Relaxed crystal structures

Mg4SnB2 (I4/mmm), relaxed in r2SCAN:
{"group": "I4/mmm", "cell": {"a": 9.401, "c": 3.239}, "sites": [["Mg", "8i", 0.2596, 0, 0], ["Sn", "2b", 0, 0, 0.5], ["B", "4c", 0, 0.5, 0]]}

Mg4SnB2 (R-3m), relaxed in r2SCAN:
{"group": "R-3m", "cell": {"a": 3.199, "c": 40.218}, "sites": [["Sn", "3a", 0, 0, 0], ["Mg", "6c", 0, 0, 0.4593], ["Mg", "6c", 0, 0, 0.2714], ["B", "6c", 0, 0, 0.1669]]}

Mg4SnB2 (C2/m), relaxed in r2SCAN:
{"group": "C2/m", "cell": {"a": 10.836, "b": 6.269, "c": 27.798, "beta": 97.72}, "sites": [["Sn", "2a", 0, 0, 0], ["Sn", "2b", 0, 0.5, 0], ["Mg", "4e", 0.25, 0.25, 0], ["Sn", "4i", 0.3564, 0, 0.0974], ["Mg", "4i", 0.8617, 0, 0.0956], ["Mg", "8j", 0.6101, 0.2501, 0.0955], ["Sn", "4i", 0.7253, 0, 0.1896], ["Mg", "4i", 0.2242, 0, 0.1904], ["Mg", "8j", 0.9755, 0.2503, 0.1897], ["Sn", "4i", 0.0925, 0, 0.2847], ["Mg", "4i", 0.5907, 0, 0.2828], ["Mg", "8j", 0.3422, 0.2487, 0.283], ["Mg", "4i", 0.4582, 0, 0.3788], ["Mg", "4i", 0.9574, 0, 0.3781], ["Mg", "8j", 0.7082, 0.2492, 0.3781], ["B", "4i", 0.1449, 0, 0.4369], ["B", "4i", 0.6453, 0, 0.4371], ["B", "8j", 0.3948, 0.2506, 0.4371], ["B", "4i", 0.8118, 0, 0.4375], ["B", "4i", 0.3111, 0, 0.4371], ["B", "8j", 0.0619, 0.2493, 0.4371], ["Mg", "2c", 0, 0, 0.5], ["Mg", "2d", 0, 0.5, 0.5], ["Mg", "4f", 0.25, 0.25, 0.5]]}

Mg4SnB2 (P-3m1), relaxed in r2SCAN:
{"group": "P-3m1", "cell": {"a": 3.15, "c": 152.658}, "sites": [["Sn", "1a", 0, 0, 0], ["Mg", "2d", "1/3", "2/3", 0.0171], ["Mg", "2d", "2/3", "1/3", 0.0341], ["Mg", "2d", "1/3", "2/3", 0.051], ["Sn", "2c", 0, 0, 0.0682], ["Mg", "2d", "2/3", "1/3", 0.0853], ["Mg", "2d", "1/3", "2/3", 0.1023], ["Mg", "2c", 0, 0, 0.1192], ["Sn", "2d", "2/3", "1/3", 0.1363], ["Mg", "2d", "1/3", "2/3", 0.1535], ["Mg", "2c", 0, 0, 0.1705], ["Mg", "2d", "2/3", "1/3", 0.1875], ["Sn", "2d", "1/3", "2/3", 0.2046], ["Mg", "2c", 0, 0, 0.2217], ["Mg", "2d", "2/3", "1/3", 0.2388], ["Mg", "2d", "1/3", "2/3", 0.2558], ["Sn", "2c", 0, 0, 0.2729], ["Mg", "2d", "2/3", "1/3", 0.29], ["Mg", "2d", "1/3", "2/3", 0.3071], ["Mg", "2c", 0, 0, 0.3242], ["Sn", "2d", "2/3", "1/3", 0.3413], ["Mg", "2d", "1/3", "2/3", 0.3583], ["Mg", "2c", 0, 0, 0.3754], ["Mg", "2c", 0, 0, 0.3975], ["Mg", "2c", 0, 0, 0.4201], ["Mg", "2c", 0, 0, 0.443], ["Mg", "2c", 0, 0, 0.4658], ["Mg", "2c", 0, 0, 0.4886], ["B", "2d", "1/3", "2/3", 0.3859], ["B", "2d", "2/3", "1/3", 0.3859], ["B", "2d", "1/3", "2/3", 0.4087], ["B", "2d", "2/3", "1/3", 0.4087], ["B", "2d", "1/3", "2/3", 0.4316], ["B", "2d", "2/3", "1/3", 0.4315], ["B", "2d", "1/3", "2/3", 0.4544], ["B", "2d", "2/3", "1/3", 0.4544], ["B", "2d", "1/3", "2/3", 0.4772], ["B", "2d", "2/3", "1/3", 0.4772], ["B", "2d", "1/3", "2/3", 0.5]]}

Mg4SnB2 (C2/m), relaxed in r2SCAN:
{"group": "C2/m", "cell": {"a": 5.41, "b": 9.409, "c": 14.311, "beta": 97.82}, "sites": [["Sn", "2a", 0, 0, 0], ["Mg", "4g", 0, 0.3407, 0], ["Sn", "4i", 0.5622, 0, 0.2118], ["Mg", "8j", 0.5521, 0.3358, 0.1887], ["Mg", "4i", 0.956, 0, 0.384], ["Mg", "8j", 0.9582, 0.3333, 0.3839], ["B", "4i", 0.3336, 0, 0.4996], ["B", "8j", 0.3336, 0.3337, 0.5015]]}

Mg4SnB2 (Cm), relaxed in r2SCAN:
{"group": "Cm", "cell": {"a": 10.838, "b": 6.272, "c": 27.781, "beta": 98.31}, "sites": [["Sn", "2a", 0, 0, 0], ["Mg", "2a", 0.5007, 0, -0.0004], ["Mg", "4b", 0.2513, 0.25, 0.0007], ["Sn", "2a", 0.3687, 0, 0.0956], ["Mg", "2a", 0.8695, 0, 0.0954], ["Mg", "4b", 0.6159, 0.2496, 0.0937], ["Sn", "2a", 0.7386, 0, 0.1865], ["Mg", "2a", 0.2318, 0, 0.1862], ["Mg", "4b", 0.9872, 0.2519, 0.1911], ["Sn", "2a", 0.0846, 0, 0.2867], ["Sn", "2a", 0.5604, 0, 0.2888], ["Mg", "4b", 0.3204, 0.2583, 0.2816], ["Mg", "2a", 0.4397, 0, 0.3804], ["Mg", "2a", 0.9398, 0, 0.3793], ["Mg", "4b", 0.6905, 0.2493, 0.3797], ["B", "2a", 0.1283, 0, 0.4384], ["B", "2a", 0.6286, 0, 0.4386], ["B", "4b", 0.378, 0.2502, 0.4382], ["B", "2a", 0.7948, 0, 0.4386], ["B", "2a", 0.2947, 0, 0.4385], ["B", "4b", 0.0454, 0.2497, 0.4384], ["Mg", "2a", -0.015, 0, 0.5013], ["Mg", "2a", 0.4851, 0, 0.5015], ["Mg", "4b", 0.2348, 0.2502, 0.5015], ["B", "2a", 0.8416, 0, 0.5644], ["B", "2a", 0.3413, 0, 0.5645], ["B", "4b", 0.5918, 0.2505, 0.5645], ["B", "2a", 0.1746, 0, 0.564], ["B", "2a", 0.6752, 0, 0.5645], ["B", "4b", 0.9245, 0.2494, 0.5643], ["Mg", "2a", 0.5297, 0, 0.6229], ["Mg", "2a", 0.0305, 0, 0.6235], ["Mg", "4b", 0.2797, 0.2492, 0.6235], ["Sn", "2a", 0.8965, 0, 0.7167], ["Mg", "2a", 0.3983, 0, 0.7186], ["Mg", "4b", 0.6469, 0.2486, 0.7187], ["Sn", "2a", 0.2643, 0, 0.8113], ["Mg", "2a", 0.7647, 0, 0.8121], ["Mg", "4b", 0.0146, 0.2499, 0.8122], ["Sn", "2a", 0.6322, 0, 0.9059], ["Mg", "2a", 0.1326, 0, 0.9063], ["Mg", "4b", 0.3823, 0.2503, 0.9058]]}

Mg4SnB2 (R3m), relaxed in r2SCAN:
{"group": "R3m", "cell": {"a": 6.257, "c": 82.54}, "sites": [["Sn", "3a", 0, 0, 0], ["Mg", "9b", 0.5, 0.5, 0], ["Sn", "3a", 0, 0, 0.3648], ["Mg", "9b", 0.5006, 0.4994, 0.3647], ["Sn", "3a", 0, 0, 0.7297], ["Mg", "9b", 0.5, 0.5, 0.7294], ["Sn", "3a", 0, 0, 0.0951], ["Mg", "9b", 0.5026, 0.4974, 0.0936], ["Sn", "3a", 0, 0, 0.4574], ["Mg", "9b", 0.499, 0.501, 0.4595], ["Sn", "3a", 0, 0, 0.6351], ["Mg", "9b", 0.4997, 0.5003, 0.6353], ["Sn", "3a", 0, 0, 0.2703], ["Mg", "9b", 0.4999, 0.5001, 0.2708], ["Sn", "3a", 0, 0, 0.9056], ["Mg", "9b", 0.5012, 0.4988, 0.9063], ["Mg", "3a", 0, 0, 0.5409], ["Mg", "9b", 0.5005, 0.4995, 0.5412], ["Mg", "3a", 0, 0, 0.5008], ["Mg", "9b", 0.5, 0.5, 0.5006], ["B", "3a", 0, 0, 0.8126], ["B", "9b", 0.4999, 0.5001, 0.813], ["B", "3a", 0, 0, 0.1458], ["B", "9b", 0.5001, 0.4999, 0.1465], ["B", "3a", 0, 0, 0.8549], ["B", "9b", 0.4994, 0.5006, 0.8548], ["B", "3a", 0, 0, 0.188], ["B", "9b", 0.5007, 0.4993, 0.1881]]}

Mg10Sn3B7 (P-3), relaxed in r2SCAN:
{"group": "P-3", "cell": {"a": 8.208, "c": 12.548}, "sites": [["Sn", "6g", 0.3303, -0.0136, 0.1749], ["Mg", "6g", 0.6175, -0.0583, 0.0601], ["Mg", "2c", 0, 0, 0.1212], ["Mg", "2d", "1/3", "2/3", 0.3219], ["Mg", "2d", "2/3", "1/3", 0.1422], ["Mg", "2c", 0, 0, 0.3705], ["Mg", "6g", 0.4245, 0.1363, 0.3788], ["B", "2d", "1/3", "2/3", 0.5075], ["B", "6g", 0.2386, 0.1901, 0.4991], ["B", "6g", 0.4757, 0.3812, 0.4985]]}

Mg13Sn3B7 (P-3), relaxed in r2SCAN:
{"group": "P-3", "cell": {"a": 8.403, "c": 12.764}, "sites": [["Sn", "6g", 0.3199, -0.0249, 0.177], ["Mg", "6g", 0.6807, 0.0352, 0.0584], ["Mg", "2c", 0, 0, 0.1231], ["Mg", "2d", "1/3", "2/3", 0.0874], ["Mg", "2d", "2/3", "1/3", 0.1804], ["Mg", "2c", 0, 0, 0.3723], ["Mg", "6g", 0.4335, 0.1481, 0.3795], ["Mg", "6g", 0.5713, 0.8566, 0.3669], ["B", "2d", "1/3", "2/3", 0.4915], ["B", "6g", 0.2378, 0.1913, 0.4984], ["B", "6g", 0.4755, 0.3815, 0.5012]]}

Mg4SnB2 (Amm2), relaxed in r2SCAN:
{"group": "Amm2", "cell": {"a": 27.618, "b": 6.26, "c": 10.84}, "sites": [["Sn", "2a", 0, 0, 0.02], ["Sn", "2a", 0, 0, 0.5534], ["Mg", "4d", 0, 0.2378, 0.2864], ["Sn", "4c", 0.0985, 0, 0.3324], ["Mg", "4c", 0.0966, 0, 0.8397], ["Mg", "8f", 0.0953, 0.2495, 0.5872], ["Sn", "4c", 0.1895, 0, 0.6711], ["Mg", "4c", 0.1893, 0, 0.1688], ["Mg", "8f", 0.1902, 0.2502, 0.9209], ["Sn", "4c", 0.2856, 0, 0.0017], ["Mg", "4c", 0.2833, 0, 0.5007], ["Mg", "8f", 0.283, 0.2486, 0.2527], ["Mg", "4c", 0.379, 0, 0.3354], ["Mg", "4c", 0.3784, 0, 0.8351], ["Mg", "8f", 0.3784, 0.2494, 0.5856], ["B", "4c", 0.4373, 0, 0.0022], ["B", "4c", 0.4372, 0, 0.5025], ["B", "8f", 0.4371, 0.2505, 0.2521], ["B", "4c", 0.4376, 0, 0.6689], ["B", "4c", 0.4373, 0, 0.1684], ["B", "8f", 0.4374, 0.2495, 0.9191], ["Mg", "2b", 0.5, 0, 0.3355], ["Mg", "2b", 0.5, 0, 0.8358], ["Mg", "4e", 0.5, 0.2504, 0.5855]]}

Mg4SnB2 (C2/m), relaxed in r2SCAN:
{"group": "C2/m", "cell": {"a": 10.847, "b": 6.265, "c": 27.934, "beta": 99.34}, "sites": [["Mg", "4g", 0, 0.237, 0], ["Mg", "4h", 0, 0.2497, 0.5], ["Mg", "4i", 0.0469, 0, 0.8104], ["Mg", "4i", 0.1996, 0, 0.3788], ["Mg", "4i", 0.2498, 0, 0.4998], ["Mg", "4i", 0.3013, 0, 0.6217], ["Mg", "4i", 0.3252, 0, 0.2832], ["Mg", "4i", 0.4126, 0, 0.9031], ["Mg", "8j", 0.0507, 0.2506, 0.6218], ["Mg", "8j", 0.0771, 0.2487, 0.283], ["Mg", "8j", 0.1672, 0.2522, 0.9047], ["Mg", "8j", 0.2052, 0.2494, 0.1903], ["Sn", "4i", 0.078, 0, 0.0986], ["Sn", "4i", 0.1724, 0, 0.715], ["Sn", "4i", 0.2682, 0, 0.9975], ["Sn", "4i", 0.4548, 0, 0.1897], ["B", "4i", 0.0566, 0, 0.4371], ["B", "4i", 0.1095, 0, 0.5628], ["B", "4i", 0.3907, 0, 0.437], ["B", "4i", 0.4427, 0, 0.5624], ["B", "8j", 0.1403, 0.2505, 0.4371], ["B", "8j", 0.1927, 0.2494, 0.5628]]}
